Relaxed structures from a DFT study of H at the Σ9 (221)[1-10] symmetric tilt grain boundary in fcc Ir

They can include metastable forms and reference structures, such as a clean host or a free molecule. Learned potentials proposed many of the starting structures, and made any amorphous part.

A periodic cell (HIr152), relaxed in r2SCAN with the first 24 atoms held:
153
Lattice="5.4376 8.1564 0 -5.4376 8.1564 0 0 0 24.9579" pbc="T T T"
Ir -3.399 6.175 0.545
Ir -0.68 6.175 0.545
Ir 2.039 6.175 0.545
Ir -0.68 14.331 0.545
Ir -4.758 8.354 1.165
Ir -2.039 8.355 1.165
Ir 0.68 8.355 1.165
Ir 3.399 8.355 1.165
Ir -0.68 2.534 1.722
Ir -3.399 10.689 1.722
Ir -0.68 10.69 1.722
Ir 2.039 10.69 1.722
Ir -2.039 6.612 23.236
Ir 0.68 6.612 23.236
Ir 3.399 6.612 23.236
Ir 0.68 14.768 23.236
Ir -0.68 4.277 23.792
Ir 2.039 4.277 23.792
Ir -0.68 12.433 23.792
Ir 2.039 12.433 23.792
Ir 0.68 2.096 24.413
Ir -2.039 10.253 24.413
Ir 0.68 10.253 24.413
Ir 3.399 10.253 24.413
Ir -2.039 4.755 2.402
Ir 0.679 4.755 2.402
Ir -2.04 12.911 2.399
Ir 0.68 12.911 2.399
Ir -3.398 7.02 3.054
Ir -0.679 7.02 3.054
Ir 2.039 7.02 3.054
Ir -0.68 15.176 3.053
Ir 0.68 1.138 3.675
Ir -2.039 9.295 3.675
Ir 0.679 9.295 3.675
Ir 3.398 9.295 3.675
Ir -0.68 3.392 4.303
Ir 2.039 3.392 4.302
Ir -0.68 11.55 4.299
Ir 2.038 11.549 4.302
Ir -2.04 5.66 4.972
Ir 0.679 5.66 4.972
Ir 3.398 5.659 4.968
Ir 0.678 13.816 4.968
Ir -3.398 7.945 5.598
Ir -0.679 7.945 5.6
Ir 2.039 7.945 5.598
Ir 4.758 7.945 5.597
Ir 0.68 2.033 6.235
Ir -2.039 10.189 6.235
Ir 0.679 10.189 6.235
Ir 3.398 10.19 6.235
Ir -0.68 4.279 6.873
Ir 2.038 4.278 6.87
Ir -0.68 12.432 6.871
Ir 2.038 12.435 6.87
Ir -2.037 6.563 7.499
Ir 0.679 6.563 7.499
Ir 3.399 6.559 7.492
Ir 0.681 14.716 7.492
Ir -3.398 8.829 8.168
Ir -0.68 8.83 8.171
Ir 2.039 8.83 8.169
Ir 4.758 8.829 8.163
Ir 0.681 2.929 8.793
Ir -2.04 11.082 8.795
Ir 0.681 11.082 8.795
Ir 3.397 11.086 8.793
Ir -3.399 5.204 9.417
Ir -0.68 5.206 9.418
Ir 2.039 5.204 9.417
Ir -0.68 13.355 9.405
Ir -4.744 7.463 10.043
Ir 3.385 7.463 10.043
Ir -2.038 7.469 10.075
Ir 0.679 7.47 10.075
Ir -0.68 1.557 10.733
Ir -3.399 9.686 10.761
Ir -0.68 9.688 10.761
Ir 2.04 9.686 10.761
Ir -2.04 3.872 11.302
Ir 0.679 3.872 11.302
Ir -2.044 12.023 11.3
Ir 0.682 12.022 11.3
Ir -3.397 6.046 11.936
Ir -0.681 6.05 11.935
Ir 2.035 6.046 11.936
Ir -0.68 14.175 11.936
H 4.756 7.827 11.975
Ir 0.687 2.004 13.033
Ir -2.039 10.145 13.027
Ir 0.681 10.145 13.027
Ir 3.393 10.161 13.033
Ir -3.398 7.965 13.643
Ir -0.68 7.963 13.641
Ir 2.037 7.965 13.643
Ir 4.757 7.979 13.692
Ir -2.042 5.633 14.208
Ir 0.677 5.633 14.208
Ir 3.396 5.633 14.214
Ir 0.677 13.789 14.214
Ir -0.681 3.406 14.887
Ir 2.038 3.406 14.888
Ir -0.681 11.561 14.885
Ir 2.037 11.562 14.887
Ir 0.682 1.143 15.544
Ir -2.039 9.295 15.539
Ir 0.677 9.295 15.538
Ir 3.395 9.299 15.544
Ir -3.4 7.021 16.16
Ir -0.68 7.022 16.16
Ir 2.04 7.022 16.16
Ir -0.68 15.168 16.187
Ir -2.04 4.765 16.788
Ir 0.679 4.765 16.788
Ir -2.041 12.919 16.788
Ir 0.68 12.919 16.789
Ir -0.681 2.495 17.458
Ir -3.397 10.653 17.462
Ir -0.68 10.651 17.457
Ir 2.037 10.653 17.462
Ir -4.758 8.366 18.089
Ir -2.04 8.366 18.085
Ir 0.679 8.366 18.085
Ir 3.397 8.366 18.089
Ir -3.399 6.12 18.723
Ir -0.68 6.12 18.721
Ir 2.039 6.12 18.723
Ir -0.68 14.274 18.735
Ir -2.04 3.874 19.358
Ir 0.68 3.874 19.358
Ir -2.039 12.03 19.361
Ir 0.679 12.031 19.361
Ir -0.68 1.589 19.986
Ir -3.398 9.745 19.986
Ir -0.68 9.745 19.985
Ir 2.038 9.746 19.986
Ir -4.758 7.478 20.658
Ir -2.039 7.477 20.655
Ir 0.679 7.478 20.656
Ir 3.397 7.478 20.658
Ir -3.398 5.221 21.282
Ir -0.68 5.221 21.281
Ir 2.037 5.221 21.282
Ir -0.681 13.377 21.283
Ir 0.68 2.946 21.903
Ir -2.039 11.102 21.905
Ir 0.68 11.102 21.905
Ir 3.399 11.102 21.903
Ir -3.398 8.837 22.557
Ir -0.679 8.837 22.556
Ir 2.04 8.837 22.557
Ir 4.759 8.838 22.557

A periodic cell (HIr152), relaxed in r2SCAN with the first 24 atoms held:
153
Lattice="5.4376 8.1564 0 -5.4376 8.1564 0 0 0 24.9579" pbc="T T T"
Ir -3.399 6.175 0.545
Ir -0.68 6.175 0.545
Ir 2.039 6.175 0.545
Ir -0.68 14.331 0.545
Ir -4.758 8.354 1.165
Ir -2.039 8.355 1.165
Ir 0.68 8.355 1.165
Ir 3.399 8.355 1.165
Ir -0.68 2.534 1.722
Ir -3.399 10.689 1.722
Ir -0.68 10.69 1.722
Ir 2.039 10.69 1.722
Ir -2.039 6.612 23.236
Ir 0.68 6.612 23.236
Ir 3.399 6.612 23.236
Ir 0.68 14.768 23.236
Ir -0.68 4.277 23.792
Ir 2.039 4.277 23.792
Ir -0.68 12.433 23.792
Ir 2.039 12.433 23.792
Ir 0.68 2.096 24.413
Ir -2.039 10.253 24.413
Ir 0.68 10.253 24.413
Ir 3.399 10.253 24.413
Ir -2.04 4.756 2.401
Ir 0.68 4.757 2.401
Ir -2.038 12.912 2.401
Ir 0.68 12.913 2.403
Ir -3.398 7.021 3.054
Ir -0.68 7.022 3.052
Ir 2.04 7.021 3.052
Ir -0.679 15.178 3.054
Ir 0.68 1.14 3.675
Ir -2.039 9.297 3.675
Ir 0.68 9.297 3.675
Ir 3.399 9.297 3.675
Ir -0.68 3.395 4.3
Ir 2.039 3.395 4.3
Ir -0.68 11.551 4.303
Ir 2.039 11.551 4.303
Ir -2.04 5.663 4.97
Ir 0.679 5.66 4.961
Ir 3.398 5.664 4.97
Ir 0.679 13.82 4.973
Ir -3.398 7.948 5.601
Ir -0.679 7.948 5.598
Ir 2.04 7.948 5.599
Ir 4.759 7.948 5.6
Ir 0.68 2.037 6.235
Ir -2.039 10.193 6.235
Ir 0.68 10.194 6.235
Ir 3.399 10.193 6.235
Ir -0.68 4.283 6.871
Ir 2.039 4.283 6.871
Ir -0.68 12.44 6.871
Ir 2.039 12.44 6.871
Ir -2.038 6.567 7.499
Ir 0.681 6.556 7.479
Ir 3.401 6.566 7.499
Ir 0.681 14.723 7.5
Ir -3.4 8.836 8.171
Ir -0.681 8.834 8.166
Ir 2.042 8.834 8.166
Ir 4.76 8.836 8.17
Ir 0.68 2.935 8.796
Ir -2.04 11.093 8.792
Ir 0.681 11.093 8.795
Ir 3.401 11.093 8.792
Ir -3.399 5.21 9.42
Ir -0.681 5.209 9.416
Ir 2.041 5.21 9.416
Ir -0.679 13.367 9.42
Ir 0.68 7.497 10.04
Ir -4.757 7.474 10.077
Ir -2.05 7.478 10.068
Ir 3.411 7.477 10.068
Ir -0.684 9.714 10.744
Ir 2.045 9.715 10.743
Ir -0.678 1.542 10.757
Ir -3.398 9.699 10.758
Ir -2.041 3.868 11.303
Ir 0.68 3.871 11.307
Ir -2.036 12.024 11.303
Ir 0.68 12.033 11.311
H 0.695 7.342 11.797
Ir -0.708 6.041 11.945
Ir 2.068 6.041 11.946
Ir -3.398 6.055 11.935
Ir -0.679 14.212 11.935
Ir 0.68 1.98 13.027
Ir -2.036 10.136 13.026
Ir 0.68 10.136 13.025
Ir 3.397 10.135 13.026
Ir -3.4 7.958 13.647
Ir 4.757 7.958 13.647
Ir -0.691 7.954 13.68
Ir 2.048 7.955 13.68
Ir -2.043 5.62 14.211
Ir 0.677 5.622 14.223
Ir 3.397 5.62 14.211
Ir 0.677 13.779 14.205
Ir -0.682 3.396 14.886
Ir 2.037 3.396 14.886
Ir -0.681 11.553 14.885
Ir 2.037 11.553 14.885
Ir 0.678 1.132 15.539
Ir -2.041 9.29 15.542
Ir 0.678 9.292 15.544
Ir 3.398 9.29 15.541
Ir -3.4 7.014 16.161
Ir -0.681 7.012 16.173
Ir 2.039 7.012 16.173
Ir -0.679 15.17 16.161
Ir -2.041 4.756 16.789
Ir 0.679 4.756 16.791
Ir -2.039 12.913 16.789
Ir 0.679 12.914 16.787
Ir -0.68 2.49 17.46
Ir -3.4 10.647 17.46
Ir -0.681 10.648 17.46
Ir 2.039 10.648 17.46
Ir -4.759 8.362 18.086
Ir -2.042 8.362 18.087
Ir 0.679 8.362 18.088
Ir 3.399 8.362 18.087
Ir -3.4 6.116 18.721
Ir -0.681 6.115 18.725
Ir 2.039 6.115 18.725
Ir -0.68 14.272 18.721
Ir -2.039 3.871 19.36
Ir 0.679 3.872 19.361
Ir -2.04 12.028 19.36
Ir 0.679 12.027 19.358
Ir -0.68 1.586 19.986
Ir -3.399 9.743 19.986
Ir -0.68 9.742 19.985
Ir 2.039 9.742 19.986
Ir -4.759 7.475 20.656
Ir -2.04 7.475 20.656
Ir 0.679 7.474 20.657
Ir 3.398 7.474 20.656
Ir -3.4 5.219 21.281
Ir -0.681 5.218 21.284
Ir 2.038 5.218 21.283
Ir -0.68 13.375 21.281
Ir 0.68 2.944 21.904
Ir -2.039 11.1 21.904
Ir 0.68 11.1 21.903
Ir 3.399 11.1 21.904
Ir -3.398 8.836 22.556
Ir -0.679 8.836 22.556
Ir 2.04 8.836 22.556
Ir 4.759 8.835 22.556

A periodic cell (HIr152), relaxed in r2SCAN with the first 24 atoms held:
153
Lattice="5.4376 8.1564 0 -5.4376 8.1564 0 0 0 24.9579" pbc="T T T"
Ir -3.399 6.175 0.545
Ir -0.68 6.175 0.545
Ir 2.039 6.175 0.545
Ir -0.68 14.331 0.545
Ir -4.758 8.354 1.165
Ir -2.039 8.355 1.165
Ir 0.68 8.355 1.165
Ir 3.399 8.355 1.165
Ir -0.68 2.534 1.722
Ir -3.399 10.689 1.722
Ir -0.68 10.69 1.722
Ir 2.039 10.69 1.722
Ir -2.039 6.612 23.236
Ir 0.68 6.612 23.236
Ir 3.399 6.612 23.236
Ir 0.68 14.768 23.236
Ir -0.68 4.277 23.792
Ir 2.039 4.277 23.792
Ir -0.68 12.433 23.792
Ir 2.039 12.433 23.792
Ir 0.68 2.096 24.413
Ir -2.039 10.253 24.413
Ir 0.68 10.253 24.413
Ir 3.399 10.253 24.413
Ir -2.039 4.755 2.402
Ir 0.679 4.756 2.403
Ir -2.04 12.912 2.402
Ir 0.679 12.912 2.401
Ir -3.398 7.02 3.053
Ir -0.679 7.02 3.054
Ir 2.039 7.02 3.054
Ir -0.68 15.177 3.053
Ir 0.68 1.139 3.675
Ir -2.039 9.295 3.675
Ir 0.68 9.295 3.675
Ir 3.398 9.295 3.675
Ir -0.68 3.393 4.303
Ir 2.039 3.393 4.303
Ir -0.68 11.549 4.301
Ir 2.038 11.55 4.302
Ir -2.041 5.662 4.971
Ir 0.679 5.662 4.973
Ir 3.398 5.662 4.971
Ir 0.679 13.817 4.968
Ir -3.399 7.946 5.599
Ir -0.679 7.946 5.6
Ir 2.04 7.946 5.6
Ir 4.759 7.946 5.599
Ir 0.68 2.035 6.236
Ir -2.039 10.19 6.236
Ir 0.68 10.189 6.235
Ir 3.399 10.19 6.236
Ir -0.68 4.281 6.872
Ir 2.039 4.281 6.872
Ir -0.68 12.435 6.87
Ir 2.039 12.435 6.87
Ir -2.038 6.564 7.499
Ir 0.681 6.565 7.501
Ir 3.4 6.564 7.499
Ir 0.681 14.717 7.493
Ir -3.398 8.83 8.169
Ir -0.679 8.83 8.171
Ir 2.04 8.831 8.172
Ir 4.758 8.831 8.169
Ir 0.68 2.933 8.795
Ir -2.037 11.087 8.793
Ir 0.68 11.083 8.796
Ir 3.397 11.087 8.792
Ir -3.4 5.204 9.412
Ir -0.681 5.208 9.419
Ir 2.04 5.208 9.419
Ir -0.679 13.361 9.412
Ir -4.758 7.465 10.056
Ir -2.04 7.47 10.073
Ir 0.68 7.471 10.076
Ir 3.401 7.47 10.073
Ir -0.681 1.549 10.74
Ir -3.396 9.706 10.741
Ir -0.681 9.688 10.759
Ir 2.041 9.688 10.759
Ir -2.038 3.869 11.302
Ir 0.679 3.882 11.302
Ir -2.04 12.026 11.302
Ir 0.679 12.018 11.303
Ir -3.388 6.026 11.926
Ir -0.681 6.053 11.936
Ir 2.04 6.053 11.936
Ir -0.691 14.182 11.926
H -4.76 7.917 12.57
Ir 0.681 2.026 13.029
Ir -2.039 10.147 13.026
Ir 0.681 10.139 13.025
Ir 3.401 10.147 13.026
Ir -3.37 7.948 13.648
Ir 4.728 7.948 13.649
Ir -0.685 7.964 13.646
Ir 2.043 7.964 13.646
Ir -2.041 5.627 14.209
Ir 0.678 5.633 14.208
Ir 3.396 5.627 14.209
Ir 0.678 13.769 14.209
Ir -0.681 3.404 14.886
Ir 2.038 3.403 14.886
Ir -0.682 11.557 14.886
Ir 2.039 11.557 14.886
Ir 0.679 1.142 15.547
Ir -2.042 9.3 15.544
Ir 0.679 9.292 15.537
Ir 3.399 9.3 15.544
Ir -3.401 7.018 16.169
Ir -0.68 7.021 16.162
Ir 2.039 7.021 16.162
Ir -0.678 15.174 16.17
Ir -2.04 4.763 16.788
Ir 0.679 4.765 16.788
Ir -2.039 12.919 16.788
Ir 0.679 12.916 16.788
Ir -0.68 2.495 17.458
Ir -3.399 10.651 17.457
Ir -0.678 10.653 17.461
Ir 2.036 10.653 17.462
Ir -4.758 8.364 18.087
Ir -2.04 8.365 18.086
Ir 0.679 8.367 18.085
Ir 3.398 8.366 18.086
Ir -3.399 6.119 18.724
Ir -0.68 6.12 18.721
Ir 2.039 6.12 18.721
Ir -0.68 14.275 18.724
Ir -2.038 3.874 19.359
Ir 0.68 3.874 19.358
Ir -2.04 12.031 19.359
Ir 0.68 12.03 19.36
Ir -0.68 1.589 19.985
Ir -3.399 9.745 19.985
Ir -0.68 9.744 19.986
Ir 2.039 9.744 19.986
Ir -4.758 7.477 20.656
Ir -2.039 7.477 20.655
Ir 0.679 7.477 20.655
Ir 3.398 7.477 20.656
Ir -3.399 5.221 21.282
Ir -0.68 5.22 21.281
Ir 2.038 5.221 21.281
Ir -0.681 13.377 21.282
Ir 0.68 2.945 21.903
Ir -2.039 11.102 21.903
Ir 0.68 11.102 21.904
Ir 3.399 11.102 21.903
Ir -3.398 8.837 22.556
Ir -0.679 8.837 22.556
Ir 2.04 8.837 22.556
Ir 4.759 8.837 22.555

A periodic cell (HIr152), relaxed in r2SCAN with the first 24 atoms held:
153
Lattice="5.4376 8.1564 0 -5.4376 8.1564 0 0 0 24.9579" pbc="T T T"
Ir -3.399 6.175 0.545
Ir -0.68 6.175 0.545
Ir 2.039 6.175 0.545
Ir -0.68 14.331 0.545
Ir -4.758 8.354 1.165
Ir -2.039 8.355 1.165
Ir 0.68 8.355 1.165
Ir 3.399 8.355 1.165
Ir -0.68 2.534 1.722
Ir -3.399 10.689 1.722
Ir -0.68 10.69 1.722
Ir 2.039 10.69 1.722
Ir -2.039 6.612 23.236
Ir 0.68 6.612 23.236
Ir 3.399 6.612 23.236
Ir 0.68 14.768 23.236
Ir -0.68 4.277 23.792
Ir 2.039 4.277 23.792
Ir -0.68 12.433 23.792
Ir 2.039 12.433 23.792
Ir 0.68 2.096 24.413
Ir -2.039 10.253 24.413
Ir 0.68 10.253 24.413
Ir 3.399 10.253 24.413
Ir -2.04 4.755 2.402
Ir 0.679 4.755 2.402
Ir -2.039 12.912 2.401
Ir 0.679 12.912 2.398
Ir -3.399 7.02 3.054
Ir -0.68 7.02 3.055
Ir 2.039 7.02 3.054
Ir -0.679 15.176 3.054
Ir 0.68 1.137 3.674
Ir -2.038 9.294 3.674
Ir 0.68 9.294 3.675
Ir 3.398 9.294 3.674
Ir -0.68 3.393 4.302
Ir 2.039 3.393 4.302
Ir -0.68 11.548 4.302
Ir 2.038 11.548 4.302
Ir -2.04 5.659 4.971
Ir 0.679 5.661 4.971
Ir 3.397 5.659 4.971
Ir 0.679 13.813 4.967
Ir -3.398 7.942 5.599
Ir -0.678 7.944 5.6
Ir 2.038 7.944 5.6
Ir 4.758 7.942 5.599
Ir 0.68 2.033 6.228
Ir -2.039 10.189 6.236
Ir 0.679 10.189 6.236
Ir 3.398 10.19 6.236
Ir -0.682 4.279 6.872
Ir 2.04 4.279 6.872
Ir -0.679 12.433 6.872
Ir 2.037 12.433 6.872
Ir -2.036 6.56 7.501
Ir 0.68 6.564 7.5
Ir 3.397 6.56 7.5
Ir 0.68 14.707 7.491
Ir -3.377 8.821 8.144
Ir 4.736 8.821 8.144
Ir -0.677 8.831 8.172
Ir 2.036 8.831 8.173
Ir 0.679 2.959 8.779
Ir -2.031 11.09 8.795
Ir 0.68 11.081 8.801
Ir 3.391 11.09 8.795
Ir -3.396 5.203 9.421
Ir -0.68 5.204 9.423
Ir 2.038 5.205 9.423
Ir -0.685 13.359 9.42
H 0.677 1.07 9.676
Ir -4.758 7.416 10.081
Ir -2.028 7.463 10.074
Ir 0.68 7.472 10.077
Ir 3.387 7.463 10.074
Ir -0.727 1.543 10.801
Ir -3.353 9.7 10.799
Ir -0.679 9.689 10.767
Ir 2.038 9.691 10.766
Ir -2.04 3.869 11.311
Ir 0.679 3.881 11.318
Ir -2.039 12.026 11.311
Ir 0.679 12.027 11.312
Ir -3.395 6.048 11.94
Ir -0.682 6.052 11.938
Ir 2.04 6.052 11.938
Ir -0.684 14.204 11.94
Ir 0.68 2.005 13.04
Ir 0.68 10.149 13.035
Ir -2.028 10.154 13.047
Ir 3.388 10.154 13.048
Ir -3.399 7.97 13.638
Ir -0.68 7.964 13.644
Ir 2.038 7.964 13.644
Ir 4.757 7.97 13.638
Ir -2.041 5.632 14.21
Ir 0.677 5.63 14.206
Ir 3.395 5.632 14.21
Ir 0.677 13.79 14.209
Ir -0.682 3.407 14.892
Ir 2.039 3.407 14.892
Ir -0.679 11.566 14.892
Ir 2.035 11.566 14.892
Ir 0.678 1.14 15.539
Ir -2.039 9.295 15.543
Ir 0.678 9.296 15.541
Ir 3.397 9.295 15.543
Ir -3.399 7.024 16.159
Ir -0.68 7.022 16.161
Ir 2.038 7.022 16.161
Ir -0.681 15.18 16.159
Ir -2.041 4.767 16.79
Ir 0.679 4.766 16.79
Ir -2.039 12.924 16.79
Ir 0.679 12.925 16.791
Ir -0.681 2.496 17.459
Ir -3.399 10.653 17.459
Ir -0.68 10.653 17.46
Ir 2.038 10.653 17.46
Ir -4.759 8.368 18.085
Ir -2.04 8.367 18.087
Ir 0.679 8.367 18.086
Ir 3.397 8.367 18.087
Ir -3.399 6.123 18.723
Ir -0.68 6.122 18.722
Ir 2.039 6.122 18.722
Ir -0.68 14.28 18.723
Ir -2.04 3.876 19.358
Ir 0.679 3.875 19.358
Ir -2.04 12.032 19.358
Ir 0.679 12.033 19.358
Ir -0.68 1.59 19.985
Ir -3.399 9.746 19.985
Ir -0.68 9.746 19.985
Ir 2.038 9.746 19.986
Ir -4.759 7.478 20.656
Ir -2.04 7.478 20.656
Ir 0.679 7.478 20.656
Ir 3.398 7.478 20.657
Ir -3.399 5.222 21.281
Ir -0.681 5.222 21.282
Ir 2.038 5.222 21.282
Ir -0.681 13.378 21.281
Ir 0.68 2.946 21.903
Ir -2.039 11.102 21.903
Ir 0.68 11.103 21.903
Ir 3.399 11.102 21.903
Ir -3.398 8.837 22.557
Ir -0.679 8.837 22.557
Ir 2.04 8.837 22.557
Ir 4.759 8.837 22.557

A periodic cell (HIr152), relaxed in r2SCAN with the first 24 atoms held:
153
Lattice="5.4376 8.1564 0 -5.4376 8.1564 0 0 0 24.9579" pbc="T T T"
Ir -3.399 6.175 0.545
Ir -0.68 6.175 0.545
Ir 2.039 6.175 0.545
Ir -0.68 14.331 0.545
Ir -4.758 8.354 1.165
Ir -2.039 8.355 1.165
Ir 0.68 8.355 1.165
Ir 3.399 8.355 1.165
Ir -0.68 2.534 1.722
Ir -3.399 10.689 1.722
Ir -0.68 10.69 1.722
Ir 2.039 10.69 1.722
Ir -2.039 6.612 23.236
Ir 0.68 6.612 23.236
Ir 3.399 6.612 23.236
Ir 0.68 14.768 23.236
Ir -0.68 4.277 23.792
Ir 2.039 4.277 23.792
Ir -0.68 12.433 23.792
Ir 2.039 12.433 23.792
Ir 0.68 2.096 24.413
Ir -2.039 10.253 24.413
Ir 0.68 10.253 24.413
Ir 3.399 10.253 24.413
Ir -2.04 4.756 2.402
Ir 0.679 4.757 2.402
Ir -2.04 12.913 2.402
Ir 0.68 12.913 2.402
Ir -3.398 7.023 3.055
Ir -0.68 7.022 3.055
Ir 2.04 7.021 3.054
Ir -0.679 15.178 3.055
Ir 0.68 1.141 3.677
Ir -2.039 9.298 3.676
Ir 0.679 9.297 3.676
Ir 3.399 9.297 3.676
Ir -0.681 3.395 4.301
Ir 2.039 3.395 4.301
Ir -0.679 11.552 4.302
Ir 2.039 11.551 4.303
Ir -2.039 5.66 4.973
Ir 0.679 5.664 4.971
Ir 3.398 5.664 4.971
Ir 0.678 13.817 4.973
Ir -3.398 7.945 5.6
Ir -0.679 7.947 5.601
Ir 2.039 7.949 5.6
Ir 4.757 7.947 5.601
Ir 0.68 2.036 6.237
Ir -2.04 10.193 6.237
Ir 0.68 10.193 6.237
Ir 3.398 10.193 6.237
Ir -0.679 4.283 6.874
Ir 2.039 4.283 6.87
Ir -0.681 12.439 6.875
Ir 2.039 12.438 6.874
Ir -2.038 6.565 7.499
Ir 0.681 6.566 7.5
Ir 3.399 6.567 7.501
Ir 0.681 14.722 7.499
Ir -3.399 8.83 8.165
Ir -0.68 8.836 8.17
Ir 2.039 8.838 8.169
Ir 4.758 8.836 8.17
Ir 0.662 2.932 8.775
Ir -2.021 11.088 8.776
Ir 0.68 11.09 8.801
Ir 3.399 11.091 8.801
Ir -3.399 5.205 9.421
Ir -0.686 5.213 9.419
Ir 2.039 5.235 9.41
Ir -0.674 13.37 9.418
Ir -4.761 7.471 10.067
Ir -2.035 7.471 10.066
Ir 0.68 7.478 10.069
Ir 3.399 7.477 10.07
H 2.035 3.158 10.439
Ir -0.688 1.535 10.763
Ir -3.398 9.596 10.823
Ir -0.67 9.691 10.763
Ir 2.039 9.702 10.756
Ir -2.041 3.878 11.313
Ir 0.681 12.034 11.313
Ir 0.643 3.907 11.374
Ir -2.005 12.061 11.372
Ir -3.399 6.058 11.935
Ir -0.688 6.071 11.932
Ir 2.04 6.084 11.932
Ir -0.673 14.226 11.932
Ir 0.667 1.986 13.045
Ir -2.025 10.142 13.045
Ir 0.684 10.14 13.031
Ir 3.396 10.14 13.031
Ir -3.399 7.968 13.636
Ir -0.678 7.959 13.648
Ir 4.756 7.959 13.648
Ir 2.039 7.961 13.652
Ir -2.043 5.625 14.205
Ir 0.676 5.615 14.195
Ir 3.397 5.616 14.195
Ir 0.679 13.782 14.205
Ir -0.684 3.4 14.891
Ir 2.038 3.397 14.893
Ir -0.678 11.556 14.891
Ir 2.038 11.557 14.888
Ir 0.678 1.131 15.541
Ir -2.039 9.288 15.541
Ir 0.68 9.29 15.542
Ir 3.396 9.29 15.542
Ir -3.399 7.015 16.158
Ir -0.679 7.014 16.16
Ir 2.039 7.012 16.159
Ir -0.681 15.17 16.16
Ir -2.04 4.761 16.788
Ir 0.679 4.76 16.788
Ir -2.039 12.916 16.788
Ir 0.68 12.918 16.788
Ir -0.68 2.491 17.459
Ir -3.399 10.646 17.459
Ir -0.68 10.647 17.459
Ir 2.039 10.649 17.46
Ir -4.759 8.361 18.084
Ir -2.039 8.361 18.084
Ir 0.68 8.361 18.084
Ir 3.397 8.361 18.084
Ir -3.399 6.118 18.723
Ir -0.68 6.117 18.721
Ir 2.039 6.117 18.721
Ir -0.68 14.273 18.721
Ir -2.039 3.871 19.358
Ir 0.68 3.871 19.358
Ir -2.039 12.028 19.358
Ir 0.68 12.028 19.358
Ir -0.68 1.585 19.984
Ir -3.399 9.741 19.984
Ir -0.68 9.742 19.985
Ir 2.039 9.742 19.985
Ir -4.758 7.475 20.657
Ir -2.039 7.475 20.656
Ir 0.679 7.475 20.655
Ir 3.398 7.475 20.655
Ir -3.399 5.219 21.281
Ir -0.68 5.219 21.281
Ir 2.039 5.219 21.281
Ir -0.68 13.375 21.281
Ir 0.68 2.944 21.902
Ir -2.039 11.1 21.902
Ir 0.68 11.101 21.903
Ir 3.399 11.101 21.903
Ir -3.398 8.836 22.557
Ir -0.679 8.836 22.556
Ir 2.04 8.836 22.556
Ir 4.759 8.836 22.556
